Relaxed structures: amorphous SiO2/HfO2 with an oxide layer of 75% Mg and 25% In

Each slab has the added oxide between SiO2 below and HfO2 above. Learned potentials melted, quenched and relaxed it. DFT then relaxed only its middle, for up to 12 steps.

A slab (Hf24In2Mg6O105Si24), relaxed in r2SCAN:
161
Lattice="10.5 0 0 0 10.5 0 0 0 28" pbc="T T F"
O 5.676 0.878 5.151
O 5.989 3.707 5.283
O 4.788 8.552 5.367
O 7.83 5.786 5.559
O 5.156 6.067 5.914
Si 5.959 2.256 6.034
O -0.001 6.681 6.006
O 2.629 6.923 6.046
Si 5.198 10.013 5.97
Si 6.423 5.077 6.059
Si 4.192 7.309 6.273
O 2.158 2.069 6.428
O 1.403 4.589 6.423
Si 8.938 6.659 6.414
O 8.448 8.192 6.407
O 8.978 0.225 6.642
O 3.774 10.405 6.639
O 7.445 2.252 6.657
Si 1.363 6.176 6.746
O 10.113 2.678 6.949
O 6.44 9.789 6.992
O 4.737 2.256 7.133
Si 1.163 3.161 7.109
Si 3.377 1.341 7.223
Si 8.029 9.513 7.199
Si 8.837 1.728 7.254
O 6.666 4.734 7.654
O 8.926 6.031 7.924
O 4.245 7.67 7.871
O 1.363 6.406 8.374
O 6.693 7.176 8.495
Si 7.486 5.762 8.608
O 2.813 1.052 8.721
O 1.645 3.34 8.665
O 8.263 9.516 8.81
O 8.643 1.626 8.861
Si 5.213 7.354 9.111
O 4.801 5.835 9.537
Si 2.5 2.371 9.636
Si 8.704 0.27 9.789
O 3.855 3.186 9.935
Si 1.569 6.347 9.947
O 7.519 5.461 10.208
O 2.087 7.848 10.343
O 5.035 8.4 10.311
O 10.192 0.235 10.497
Si 4.1 4.715 10.476
O 2.58 5.293 10.631
O 0.16 6.028 10.667
O 7.693 0.222 11.004
O 1.667 1.973 10.971
Si 0.775 0.76 11.594
Si 7.416 6.016 11.736
O 5.015 4.552 11.752
Si 2.045 8.445 11.834
Si 5.142 8.318 11.924
O 1.811 10.035 11.887
O 8.712 6.973 12.041
O 6.008 1.82 12.135
Si 10.262 6.451 12.176
O 6.165 7.036 12.235
Si 6.841 0.472 12.351
O 3.559 8.143 12.524
O 5.819 9.656 12.461
O 0.755 7.739 12.581
O 7.53 4.7 12.688
O 0.181 1.27 13.056
Hf 5.123 3.212 13.279
O 10.364 5.303 13.286
O 7.736 0.473 13.699
O 3.492 4.207 13.81
Mg 10.418 3.363 13.888
Si 7.648 4.67 14.342
In 10.259 10.164 14.498
O 4.845 1.636 14.595
O 6.135 4.157 14.711
O 1.985 6.335 14.71
Mg 3.229 7.924 14.718
In 6.992 7.895 14.672
O 8.127 6.135 14.8
O 8.711 3.577 14.895
Si 2.578 4.864 14.927
O 5.102 8.463 14.949
O 8.882 8.73 14.952
O 1.806 9.586 14.955
O 1.4 3.727 15.111
Mg 6.631 0.95 15.227
Mg 10.339 6.261 15.178
Mg 3.291 0.715 15.307
O 3.329 4.866 16.47
O 6.877 2.31 16.681
O 3.234 7.631 16.731
O 10.46 7.616 16.742
O 7.045 10.208 16.715
O 10.315 10.225 16.722
O 3.267 2.328 16.776
O 10.293 4.971 16.801
O 6.981 7.66 16.823
O 10.34 2.381 16.852
O 3.412 10.161 16.912
Hf 5.178 3.535 17.028
O 6.886 4.8 17.042
Hf 1.657 8.849 17.145
Mg 5.081 8.757 17.096
Hf 8.66 8.807 17.143
Hf 1.534 3.452 17.212
Hf 8.612 3.553 17.174
Hf 3.382 6.259 18.285
Hf 6.843 0.885 18.352
Hf 3.433 0.96 18.416
Hf 10.327 0.972 18.383
Hf 10.399 6.236 18.397
Hf 6.874 6.294 18.371
O 5.154 2.118 18.477
O 5.096 7.263 18.536
O 8.566 2.082 18.597
O 8.682 7.347 18.608
O 1.638 7.353 18.642
O 1.597 2.036 18.664
O 4.913 4.72 18.673
O 1.654 4.799 18.739
O 8.711 4.791 18.832
O 1.556 10.039 18.784
O 8.656 10.046 18.801
O 5.181 10.101 18.82
O 3.373 0.68 20.475
O 6.873 0.684 20.475
O 10.366 0.685 20.476
O 3.374 5.93 20.474
O 6.872 5.933 20.474
O 10.365 5.934 20.474
O 3.378 3.404 20.666
O 6.878 3.407 20.672
O 10.377 3.408 20.672
O 3.379 8.655 20.667
O 6.879 8.657 20.672
O 10.376 8.659 20.672
Hf 1.628 4.521 20.958
Hf 5.128 4.522 20.958
Hf 8.626 4.524 20.961
Hf 1.628 9.771 20.959
Hf 5.129 9.771 20.96
Hf 8.627 9.774 20.963
Hf 3.378 1.935 22.058
Hf 6.878 1.936 22.061
Hf 10.377 1.938 22.061
Hf 3.378 7.184 22.057
Hf 6.878 7.184 22.06
Hf 10.377 7.187 22.06
O 1.624 0.642 22.428
O 5.128 0.641 22.431
O 8.623 0.645 22.435
O 1.624 5.892 22.426
O 5.127 5.891 22.43
O 8.623 5.894 22.433
O 1.63 3.083 22.485
O 5.126 3.083 22.485
O 8.629 3.086 22.487
O 1.63 8.332 22.484
O 5.127 8.333 22.486
O 8.629 8.336 22.487

A slab (Hf24In2Mg6O105Si24), relaxed in r2SCAN:
161
Lattice="10.5 0 0 0 10.5 0 0 0 28" pbc="T T F"
O 1.223 1.496 5.181
O 0.797 4.043 5.174
O 8.543 4.627 5.15
O 10.306 6.548 5.172
O 5.775 4.204 5.411
O 3.434 2.932 5.465
O 0.224 9.252 5.51
Si 10.056 5 5.654
Si 1.808 2.898 5.79
Si 1.114 0.074 5.962
Si 7.151 4.893 5.974
O 6.842 6.506 6.006
O 2.092 7.518 6.002
O 2.669 10.062 6.016
Si 0.482 7.724 6.054
O 4.549 8.046 6.312
Si 4.738 3.371 6.368
Si 3.081 8.616 6.65
Si 5.918 7.465 6.943
O 5.706 2.26 7.138
O 0.391 0.531 7.331
O 10.038 4.964 7.286
O 1.788 3.089 7.428
O 7.397 4.171 7.421
O 6.677 8.809 7.425
O 8.363 1.619 7.516
O 4.088 4.281 7.564
O 0.072 7.45 7.63
Si 7.131 2.637 7.905
Si 9.507 0.617 8.138
O 5.611 6.534 8.235
O 2.691 8.867 8.215
O 8.942 9.605 8.243
Si 2.647 4.184 8.3
O 1.87 5.605 8.29
Si 0.286 5.98 8.31
Si 7.537 9.067 8.771
O 6.809 2.421 9.506
O 6.735 10.246 9.53
O 9.77 1.36 9.556
Si 6.402 6.511 9.712
O 7.506 7.724 9.658
O 2.755 3.612 9.786
O 10.228 6.151 9.813
Si 2.551 9.118 9.818
O 7.292 5.257 10.327
O 1.771 7.756 10.339
O 1.823 10.417 10.326
Si 6.653 1.077 10.4
O 4.108 9.21 10.421
O 5.236 6.781 10.777
Si 0.378 7.188 10.944
Si 9.36 1.775 11.05
O 9.052 3.375 11.191
O 5.296 0.994 11.301
O 7.933 0.991 11.413
In 2.253 4.522 11.456
Si 7.851 4.414 11.616
O 9.936 8.271 11.608
Si 4.675 9.968 11.711
Mg 1.768 0.759 12.028
O 0.898 5.966 12.018
O 10.327 1.061 12.085
O 4.137 4.877 12.132
Si 4.522 6.45 12.187
O 6.603 3.738 12.419
O 5.963 9.172 12.408
Mg 9.165 9.857 12.413
O 2.233 2.778 12.647
O 3.424 7.464 12.674
O 3.516 10.388 12.774
O 8.455 5.287 12.925
Mg 4.886 2.879 12.966
O 5.777 6.669 13.336
In 0.036 5.363 13.833
Si 6.181 8.252 13.763
O 8.576 0.138 14.115
Mg 2.107 7.435 14.086
Si 1.591 2.559 14.166
O 1.466 0.953 14.255
Hf 6.789 4.951 14.276
O 7.667 8.012 14.334
O 5.351 1.305 14.382
O 0.204 3.407 14.438
O 0.074 7.324 14.369
O 4.891 4.294 14.535
O 2.338 5.488 14.474
Hf 3.869 10.357 14.839
O 7.604 3.266 14.901
O 5.197 8.898 14.859
Hf 7.328 1.257 15.081
O 2.759 3.014 15.213
Si 3.404 4.528 15.216
Mg 10.243 0.464 15.258
O 2.333 8.972 15.268
Hf 9.094 7.497 15.708
O 7.518 5.644 16.039
O 9.121 1.788 16.186
O 9.933 9.217 16.327
Hf 9.091 3.71 16.44
O 10.053 5.674 16.379
O 3.705 4.996 16.718
O 3.583 0.039 16.82
O 7.063 0.493 16.908
O 0.857 0.731 16.906
Hf 1.634 9.399 17.097
O 8.003 7.734 17.557
Mg 8.464 9.677 17.659
O 0.096 3.567 17.841
O 1.08 7.641 17.823
O 7.715 3.612 17.884
O 5.195 2.617 18.224
Hf 7.389 5.91 18.198
Hf 0.486 5.841 18.29
Hf 3.916 1.012 18.526
Hf 7.132 1.709 18.544
Hf 0.635 1.774 18.523
O 2.576 2.587 18.511
Hf 3.908 4.234 18.491
O 9.07 0.631 18.897
O 5.612 5.345 18.948
O 2.088 0.016 18.997
O 2.2 5.213 19.039
O 9.137 5.569 19.039
O 5.714 0.257 19.08
O 3.894 1.449 20.652
O 7.399 1.449 20.652
O 0.387 1.453 20.657
O 0.397 6.705 20.666
O 3.903 6.704 20.657
O 7.398 6.702 20.661
O 3.898 4.176 20.843
O 0.395 4.179 20.855
O 7.397 4.175 20.852
O 0.393 9.424 20.858
O 3.894 9.424 20.851
O 7.397 9.421 20.853
Hf 2.143 0.041 21.14
Hf 5.646 0.038 21.134
Hf 9.143 0.041 21.141
Hf 2.148 5.295 21.141
Hf 5.648 5.293 21.14
Hf 9.145 5.294 21.147
Hf 0.394 2.706 22.241
Hf 3.896 2.706 22.233
Hf 7.394 2.702 22.238
Hf 3.896 7.955 22.244
Hf 7.395 7.954 22.247
Hf 0.395 7.957 22.251
O 2.143 1.414 22.608
O 5.646 1.41 22.603
O 9.141 1.411 22.614
O 2.154 6.663 22.616
O 5.646 6.66 22.617
O 9.144 6.662 22.623
O 2.149 3.854 22.663
O 5.643 3.852 22.664
O 9.143 3.853 22.671
O 2.145 9.106 22.671
O 5.645 9.104 22.667
O 9.143 9.105 22.675

A slab (Hf24In2Mg6O105Si24), relaxed in r2SCAN:
161
Lattice="10.5 0 0 0 10.5 0 0 0 28" pbc="T T F"
O 4.267 8.167 5.105
O 4.216 2.88 5.233
O 5.078 5.465 5.159
O 3.462 0.288 5.348
O 9.48 2.924 5.545
O 1.594 2.156 5.627
O 6.843 3.628 5.598
O 1.657 8.867 5.744
Si 5.203 6.975 5.784
Si 3.172 1.799 5.904
Si 5.261 3.991 5.859
O 6.788 7.422 5.887
Si 3.259 9.254 5.855
O 10.28 0.239 5.98
O 8.656 5.58 6.068
O 9.494 8.159 6.116
Si 0.085 1.847 6.176
Si 8.335 3.964 6.172
Si 8.275 7.118 6.548
Si 0.212 9.227 6.468
O 4.516 6.729 7.224
O 3.715 9.208 7.426
O 3.427 1.845 7.515
O 4.916 3.97 7.471
O 0.013 2.103 7.778
O 8.313 3.641 7.753
O 0.502 9.185 8.086
O 8.092 7.309 8.168
Si 3.869 7.798 8.223
Si 4.4 2.756 8.444
Si 9.313 2.744 8.646
O 2.362 7.375 8.651
O 5.733 1.923 8.839
O 8.256 1.543 9.206
Si 1.183 8.332 9.22
O 9.5 5.277 9.385
Si 9.022 6.789 9.484
O 4.807 8.139 9.463
O 3.771 3.358 9.804
O 10.452 7.531 9.822
Si 6.822 1.549 9.938
O 10.061 2.897 10.103
O 1.686 9.437 10.316
O 4.921 5.71 10.425
O 6.525 0.064 10.591
In 0.394 4.646 10.835
O 2.299 5.282 10.786
Si 4.857 7.264 10.803
Si 3.751 4.602 10.872
O 8.331 7.078 10.951
O 6.639 2.678 11.101
O 3.463 7.487 11.6
O 5.979 8.055 11.659
Si 1.157 9.635 11.812
Mg 10.054 1.901 11.856
Si 6.123 9.662 11.851
O 7.519 4.96 12.13
O 10.205 10.283 12.116
Si 8.527 6.198 12.327
Si 7.345 3.369 12.38
O 4.173 4.29 12.398
O 0.811 3.285 12.514
O 1.061 8.105 12.479
O 10.035 5.638 12.585
O 4.76 10.168 12.572
O 2.22 0.01 12.663
Si 2.492 7.322 12.832
O 8.574 2.516 12.86
O 7.267 9.823 13.007
Si 3.485 9.955 13.53
O 8.168 7.177 13.618
In 9.478 8.864 13.603
O 6.317 3.466 13.694
O 2.254 6.055 13.773
O 3.126 8.393 13.93
Hf 0.881 4.328 14.15
Hf 4.434 4.456 14.365
Si 6.909 10.134 14.593
O 2.677 3.565 14.671
O 6.438 1.119 14.767
O 3.516 0.198 14.937
Si 6.648 2.668 15.112
O 5.193 6.085 15.216
Mg 6.756 7.278 15.18
O 5.817 9.123 15.235
O 8.375 9.792 15.157
O 0.197 8.861 15.297
Mg 2.261 1.787 15.383
O 0.361 2.724 15.372
Mg 1.642 7.496 15.363
O 0.355 5.906 15.636
O 5.242 3.126 15.772
O 7.96 3.089 15.865
O 8.221 7.65 16.824
O 2.927 7.971 16.81
Hf 4.327 9.75 16.801
Hf 9.549 9.621 16.902
Hf 9.699 2.545 16.986
O 8.451 0.9 17.093
O 3.142 1.203 17.071
O 3.516 4.542 17.163
Mg 4.532 6.305 17.236
Hf 9.867 6.341 17.299
O 0.403 0.555 17.417
O 9.144 4.501 17.446
Mg 4.514 2.708 17.536
O 5.593 0.433 17.683
O 5.39 8.248 17.746
O 0.177 8.27 17.947
O 6.27 5.851 18.106
O 0.92 2.957 18.187
O 6.198 2.872 18.517
O 0.948 5.988 18.469
Hf 1.936 1.145 18.603
Hf 7.214 1.06 18.629
Hf 2.253 4.458 18.611
Hf 7.114 7.737 18.578
Hf 2.047 7.833 18.623
Hf 7.481 4.391 18.652
O 8.191 9.583 18.918
O 2.948 9.726 18.938
O 8.657 2.586 19.114
O 3.369 6.308 19.134
O 3.295 2.681 19.188
O 8.571 6.283 19.157
O 2.084 0.946 20.751
O 7.334 0.943 20.752
O 2.084 4.444 20.753
O 7.331 4.445 20.753
O 2.084 7.945 20.75
O 7.334 7.941 20.75
O 4.613 7.945 20.949
O 9.862 7.942 20.949
O 4.612 0.945 20.952
O 9.864 0.942 20.951
O 4.612 4.448 20.951
O 9.862 4.439 20.952
Hf 3.501 2.696 21.236
Hf 8.751 2.691 21.237
Hf 3.5 6.197 21.236
Hf 8.751 6.192 21.236
Hf 3.501 9.694 21.236
Hf 8.752 9.693 21.236
Hf 0.84 0.94 22.339
Hf 6.087 0.943 22.338
Hf 0.837 4.44 22.339
Hf 6.086 4.445 22.34
Hf 0.837 7.941 22.337
Hf 6.089 7.943 22.338
O 2.135 2.692 22.709
O 7.382 2.693 22.708
O 2.135 6.195 22.71
O 7.386 6.196 22.71
O 2.135 9.693 22.709
O 7.384 9.696 22.708
O 4.941 2.697 22.764
O 10.194 2.69 22.764
O 4.944 6.197 22.763
O 10.195 6.191 22.761
O 4.943 9.693 22.763
O 10.194 9.691 22.763

A slab (Hf24In2Mg6O105Si24), relaxed in r2SCAN:
161
Lattice="10.5 0 0 0 10.5 0 0 0 28" pbc="T T F"
O 6.141 0.869 5.09
O 4.824 8.987 5.211
O 6.362 3.542 5.316
O 5.346 5.989 5.268
O 8.602 1.873 5.377
O 3.577 0.885 5.71
Si 7.016 2.098 5.717
Si 4.957 0.007 5.818
O 10.083 3.88 5.84
O 0.947 1.643 5.851
O 1.465 5.712 5.944
O 9.335 6.486 5.901
Si 5.143 7.518 5.878
Si 9.977 2.309 6.186
Si 5.979 4.816 6.246
Si 10.425 5.354 6.396
O 6.708 7.78 6.358
Si 2.174 0.802 6.531
O 1.809 9.721 6.503
O 3.753 7.246 6.741
Si 7.979 6.825 6.776
O 7.331 5.355 6.965
Si 2.366 6.455 7.095
O 6.782 2.084 7.329
O 5.356 10.391 7.415
O 5.014 4.557 7.527
O 1.222 7.476 7.64
O 9.706 1.882 7.732
Si 1.21 9.049 7.85
O 10.347 5.186 8.011
O 2.41 1.189 8.127
O 8.545 7.534 8.096
O 10.334 9.829 8.125
Si 6.513 0.741 8.187
O 2.702 5.34 8.222
O 7.905 10.429 8.205
Si 9.359 0.531 8.566
Si 4.13 4.897 8.843
O 2.056 9.423 9.222
Si 2.361 0.488 9.571
O 6.067 1.41 9.584
O 4.127 3.434 9.614
Si 0.097 5.134 9.647
Si 8.317 7.14 9.648
O 4.569 6.064 9.843
O 7.071 6.152 9.917
O 9.358 1.063 10.088
O 3.785 0.723 10.219
O 10.334 3.613 10.168
Si 4.73 2.054 10.276
O 9.562 6.264 10.273
O 1.457 5.64 10.45
O 8.09 8.526 10.448
O 1.338 1.343 10.482
Si 10.435 2.084 10.77
Si 5.774 6.245 10.908
O 5.881 7.714 11.599
O 4.976 2.262 11.833
Si 7.194 8.674 11.818
O 5.768 5.075 12.012
Si 2.042 5.782 11.954
O 6.76 10.172 12.184
O 3.356 6.588 12.305
O 10.15 2.115 12.353
O 2.007 4.295 12.714
O 8.209 8.087 12.942
Mg 9.251 6.413 12.951
O 1.073 9.534 13.009
Hf 5.43 0.809 13.089
O 0.786 6.305 13.068
O 3.79 10.241 13.101
O 8.095 4.919 13.161
Si 6.507 4.596 13.398
Mg 9.158 3.284 13.6
O 6.606 2.993 13.666
In 10.385 0.518 13.83
Si 2.479 9.705 13.845
Si 1.258 4.904 14.039
In 4.273 6.971 14.21
O 5.918 8.168 14.516
O 5.731 5.355 14.649
O 2.611 8.263 14.59
O 10.468 4.263 14.653
Mg 0.529 8.018 14.726
O 9.055 1.7 14.807
O 9.312 6.828 14.915
O 1.983 0.327 14.97
O 5.889 0.752 15.006
Hf 7.779 8.31 15.029
O 2.354 5.42 15.107
O 9.635 9.497 15.141
Mg 7.25 2.123 15.193
Mg 9.201 0.444 16.623
O 7.36 9.587 16.598
Hf 9.34 5.886 16.728
O 7.535 7.05 16.72
O 0.668 7.255 16.696
O 4.09 1.75 16.826
Mg 5.921 5.792 16.839
O 4.063 6.734 16.792
O 4.087 9.652 16.81
Hf 2.45 0.529 16.947
O 0.596 1.459 16.939
O 7.476 1.614 17.005
O 8.117 4.363 16.95
Hf 5.747 0.34 17.051
Hf 2.197 5.846 17.098
O 0.338 4.731 17.47
O 5.698 4.162 17.932
O 2.627 4.166 18.044
O 2.026 9.519 18.188
O 9.364 9.53 18.217
Hf 0.673 2.905 18.289
Hf 7.474 3.049 18.321
Hf 4.154 8.209 18.265
Hf 7.534 8.378 18.316
Hf 4.176 2.994 18.386
Hf 0.441 8.374 18.403
O 5.834 9.489 18.619
O 9.295 6.909 18.694
O 2.366 1.727 18.818
O 5.809 1.705 18.848
O 9.337 2.246 18.836
O 2.339 7.01 18.812
O 5.843 6.999 18.771
O 0.581 2.932 20.462
O 4.075 2.935 20.46
O 7.583 2.932 20.458
O 0.58 8.181 20.457
O 4.075 8.184 20.456
O 7.582 8.182 20.454
O 7.585 5.656 20.646
O 0.584 0.405 20.651
O 4.083 0.409 20.651
O 7.584 0.407 20.652
O 0.585 5.654 20.652
O 4.082 5.658 20.651
Hf 2.333 1.526 20.944
Hf 5.834 1.524 20.943
Hf 9.335 1.523 20.944
Hf 2.333 6.775 20.943
Hf 5.835 6.774 20.938
Hf 9.335 6.773 20.939
Hf 0.584 4.188 22.046
Hf 4.083 4.191 22.043
Hf 7.585 4.19 22.039
Hf 0.583 9.437 22.041
Hf 4.082 9.44 22.041
Hf 7.584 9.436 22.039
O 2.332 2.899 22.416
O 5.832 2.899 22.411
O 9.334 2.896 22.414
O 2.331 8.148 22.412
O 5.833 8.148 22.406
O 9.332 8.145 22.409
O 2.334 0.09 22.47
O 5.833 0.088 22.469
O 9.334 0.086 22.471
O 2.336 5.341 22.473
O 5.836 5.339 22.466
O 9.332 5.339 22.468

A slab (Hf24In2Mg6O105Si24), relaxed in r2SCAN:
161
Lattice="10.5 0 0 0 10.5 0 0 0 28" pbc="T T F"
O 1.266 4.502 5.123
O 0.423 7.21 5.232
O 9.204 5.132 5.3
O 2.024 1.841 5.449
O 6.231 4.824 5.488
O 1.295 9.807 5.516
O 7.524 7.031 5.557
O 6.347 9.361 5.638
Si 0.225 5.643 5.688
O 9.134 9.117 5.671
O 3.734 3.728 5.832
Si 7.704 5.474 5.895
Si 2.143 3.384 5.952
Si 0.193 8.676 5.957
O 3.873 10.435 6.04
Si 7.675 8.526 6.118
Si 2.305 0.413 6.182
Si 4.957 4.532 6.517
Si 5.14 9.681 6.713
O 4.251 5.845 7.155
O 0.579 5.734 7.282
O 7.866 5.01 7.443
O 1.551 3.405 7.494
O 4.654 8.32 7.453
O 0.396 8.59 7.548
O 5.615 3.677 7.733
O 7.579 8.41 7.744
O 2.048 0.667 7.766
O 5.914 10.472 7.915
O 7.849 2.363 8.183
Si 4.088 7.032 8.242
Si 7.139 3.821 8.263
Si 1.022 4.642 8.406
O 2.556 7.418 8.593
Si 7.001 9.549 8.738
Si 1.189 8.236 8.896
O 8.242 10.495 9.191
Si 2.327 0.416 9.338
O 2.29 4.897 9.404
O 10.265 4.67 9.451
O 5.006 6.534 9.518
O 3.902 0.241 9.649
Si 7.766 1.491 9.586
O 0.2 7.322 9.749
O 1.542 9.563 9.74
O 6.833 4.441 9.775
O 6.116 9.182 10.046
O 6.284 1.302 10.301
O 1.761 1.606 10.261
Si 5.521 5.209 10.356
Si 5.263 0.024 10.484
Si 10.294 5.952 10.52
O 8.755 2.285 10.554
O 4.263 4.272 10.643
Si 2.68 4.796 11.023
O 1.145 5.637 11.448
O 9.011 6.194 11.365
Si 1.682 2.01 11.834
O 5.979 5.694 11.936
O 2.297 3.488 11.967
O 4.837 10.242 12.023
Si 9.104 2.34 12.119
O 3.363 5.969 12.18
O 0.135 1.88 12.298
Mg 7.919 5.507 12.689
O 2.614 8.679 12.661
O 8.177 1.22 12.838
O 8.829 3.746 12.847
O 2.417 1.033 12.881
Si 4.78 6.209 12.975
Si 4.091 9.142 13.015
O 5.061 7.809 13.195
In 1.553 6.636 13.279
Mg 1.279 9.921 13.491
Mg 4.116 1.347 13.843
O 5.866 2.296 13.817
O 0.225 8.125 13.754
Si 7.274 1.556 14.134
O 0.87 5.04 14.441
O 4.658 5.478 14.401
O 4.248 9.948 14.414
O 7.788 5.717 14.646
In 9.573 4 14.857
O 7.139 0.166 14.964
Mg 2.061 3.664 15.247
Mg 5.431 3.756 15.164
Mg 5.853 9.247 15.229
O 8.014 2.446 15.296
O 0.483 2.45 15.431
O 2.472 7.345 15.446
O 0.862 10.048 15.432
O 3.789 2.423 15.536
Hf 0.517 8.138 15.719
O 5.88 7.622 16.305
Hf 7.638 6.299 16.515
Hf 4.006 6.522 16.452
O 9.158 7.653 16.491
O 2.823 4.871 16.651
O 5.768 5.044 16.722
O 9.139 4.843 16.753
Hf 7.595 0.963 16.948
Hf 0.399 1.105 16.882
O 9.253 10.241 16.854
O 5.685 10.29 16.945
O 2.39 0.462 17.221
Hf 4.217 1.309 17.251
O 6.125 2.344 17.385
O 9.061 2.092 17.773
O 0.782 8.195 17.825
O 3.851 7.988 17.947
O 0.955 2.818 18.026
Hf 9.241 8.903 18.333
Hf 9.552 3.905 18.426
O 7.49 7.768 18.411
Hf 5.781 8.886 18.401
O 3.897 2.782 18.512
Hf 5.702 4.022 18.459
Hf 2.331 4.177 18.46
Hf 2.295 9.366 18.482
O 7.521 10.328 18.813
O 7.584 4.817 18.851
O 0.6 5.196 18.95
O 4.142 5.312 18.916
O 0.495 10.427 18.93
O 4.168 10.382 18.965
O 2.33 3.963 20.553
O 5.834 3.954 20.556
O 9.33 3.958 20.553
O 2.325 9.209 20.552
O 5.832 9.205 20.558
O 9.322 9.208 20.556
O 2.329 6.485 20.738
O 5.828 6.479 20.746
O 9.326 6.483 20.742
O 2.331 1.233 20.754
O 5.831 1.23 20.761
O 9.329 1.234 20.757
Hf 0.578 0.119 21.042
Hf 4.079 0.119 21.048
Hf 7.58 0.116 21.049
Hf 0.577 5.368 21.031
Hf 4.076 5.366 21.036
Hf 7.578 5.364 21.036
Hf 2.331 2.705 22.139
Hf 5.832 2.701 22.143
Hf 9.332 2.704 22.141
Hf 2.327 7.949 22.132
Hf 5.829 7.947 22.136
Hf 9.327 7.947 22.135
O 0.58 3.994 22.504
O 4.078 3.992 22.508
O 7.583 3.991 22.511
O 0.574 9.238 22.507
O 4.073 9.237 22.51
O 7.576 9.235 22.516
O 0.582 1.553 22.57
O 4.08 1.553 22.575
O 7.582 1.551 22.577
O 0.579 6.798 22.558
O 4.075 6.797 22.562
O 7.577 6.795 22.563

A slab (Hf24In2Mg6O105Si24), relaxed in r2SCAN:
161
Lattice="10.5 0 0 0 10.5 0 0 0 28" pbc="T T F"
O 4.432 2.27 5.146
O 1.666 3.479 5.263
O 6.175 0.134 5.432
O 9.395 3.806 5.49
O 7.003 2.709 5.564
O 8.606 9.774 5.815
Si 5.783 1.675 5.873
Si 3.135 2.977 5.879
O 7.207 5.324 6.106
O 6.801 7.912 6.088
O 0.163 8.031 6.138
Si 0.353 3.848 6.215
Si 7.929 3.869 6.217
Si 7.053 9.508 6.258
O 0.58 0.2 6.372
O 3.737 4.37 6.444
O 2.503 6.864 6.591
Si 10.016 9.482 6.555
O 0.433 5.36 6.831
O 2.725 1.775 6.885
Si 6.63 6.561 6.993
Si 0.928 6.899 7.044
Si 3.577 5.791 7.19
O 5.041 6.431 7.282
Si 1.262 1.297 7.374
O 0.365 2.667 7.361
O 5.627 1.62 7.508
O 8.175 3.65 7.803
O 6.676 9.743 7.831
O 9.646 9.429 8.123
O 7.392 6.573 8.438
Si 6.426 0.661 8.565
O 2.892 5.455 8.621
O 0.65 7.372 8.599
O 1.536 0.612 8.803
O 7.923 1.244 8.828
Si 8.117 2.811 9.127
Si 10.262 8.508 9.319
O 9.542 3.022 9.796
O 4.977 4.878 9.945
O 5.797 0.462 10.06
O 6.879 3.127 10.141
Si 3.454 5.383 10.139
Mg 7.467 7.196 10.167
O 0.801 9.303 10.323
Si 1.48 0.27 10.371
O 9.233 7.921 10.384
Si 6.148 4.353 10.908
O 3.584 6.779 11.002
O 0.745 1.51 11.116
O 2.497 4.439 11.076
O 2.873 0.149 11.183
Si 10.109 2.626 11.219
O 7.463 5.332 11.19
Si 6.064 0.337 11.652
O 0.007 4.045 11.846
O 8.908 1.938 12.122
O 6.649 7.461 12.112
O 7.528 10.212 12.109
Mg 10.225 7.928 12.164
O 5.052 9.646 12.193
Si 1.397 4.747 12.258
O 1.365 6.446 12.31
O 5.595 4.019 12.36
Si 2.959 7.003 12.49
Si 3.458 9.988 12.541
Si 7.53 6.213 12.625
O 10.078 9.803 12.565
Si 8.947 0.35 12.727
O 5.861 1.549 12.67
O 2.734 8.566 12.793
O 9.015 6.662 12.995
Mg 7.215 3.017 13.161
Mg 6.424 8.803 13.545
O 1.664 4.309 13.751
O 3.635 6.272 13.77
O 3.512 0.346 13.873
O 7.141 5.292 13.927
O 8.858 0.803 14.273
In 5.117 4.754 14.462
Hf 4.98 1.474 14.703
O 6.507 2.87 14.933
O 3.781 3.079 14.926
O 6.531 10.475 14.926
Mg 8.541 6.669 15.005
In 1.46 5.814 15.104
O 6.936 7.803 15.068
O 10.433 7.198 15.197
Si 8.009 0.274 15.529
O 8.679 9.546 16.36
O 5.175 4.434 16.642
O 8.114 1.438 16.662
O 1.554 4.388 16.666
O 4.965 1.708 16.773
O 1.853 6.966 16.836
O 4.922 9.533 16.849
O 1.584 1.847 16.92
O 8.622 4.088 16.857
O 4.912 7.048 16.882
O 1.593 9.469 16.858
Hf 3.204 3.074 17.035
O 8.518 6.994 16.997
Hf 6.64 8.216 17.005
Hf 10.419 8.229 17.021
Hf 6.838 3.152 17.067
Mg 10.459 3.17 17.31
Hf 3.314 8.407 17.362
Hf 1.486 0.465 18.348
Hf 5.048 0.438 18.394
Hf 1.586 5.646 18.433
Hf 8.603 5.551 18.403
Hf 5.074 5.701 18.375
O 6.874 9.806 18.401
Hf 8.575 0.438 18.459
O 3.337 4.529 18.499
O 10.202 9.782 18.461
O 6.793 4.555 18.587
O 10.382 4.608 18.688
O 10.468 7.136 18.737
O 10.202 1.799 18.797
O 3.366 1.858 18.786
O 6.77 1.875 18.796
O 6.698 7.092 18.806
O 3.274 9.847 18.758
O 3.308 7.086 18.913
O 1.55 0.702 20.497
O 5.052 0.706 20.497
O 8.558 0.702 20.498
O 1.549 5.952 20.498
O 5.048 5.955 20.496
O 8.558 5.953 20.498
O 1.55 3.23 20.693
O 5.046 3.233 20.69
O 8.547 3.23 20.695
O 1.546 8.48 20.697
O 5.046 8.482 20.694
O 8.544 8.479 20.696
Hf 3.297 2.119 20.981
Hf 6.796 2.12 20.982
Hf 10.298 2.117 20.981
Hf 3.295 7.369 20.983
Hf 6.794 7.369 20.984
Hf 10.296 7.367 20.984
Hf 1.549 4.704 22.082
Hf 5.047 4.705 22.081
Hf 8.55 4.704 22.082
Hf 1.547 9.954 22.083
Hf 5.047 9.955 22.082
Hf 8.547 9.953 22.083
O 3.297 0.749 22.453
O 6.799 0.749 22.452
O 10.299 0.747 22.455
O 3.299 3.558 22.507
O 6.795 3.559 22.506
O 10.299 3.558 22.505
O 3.297 6 22.455
O 6.798 5.998 22.453
O 10.3 5.998 22.457
O 3.298 8.809 22.508
O 6.793 8.808 22.51
O 10.294 8.807 22.507
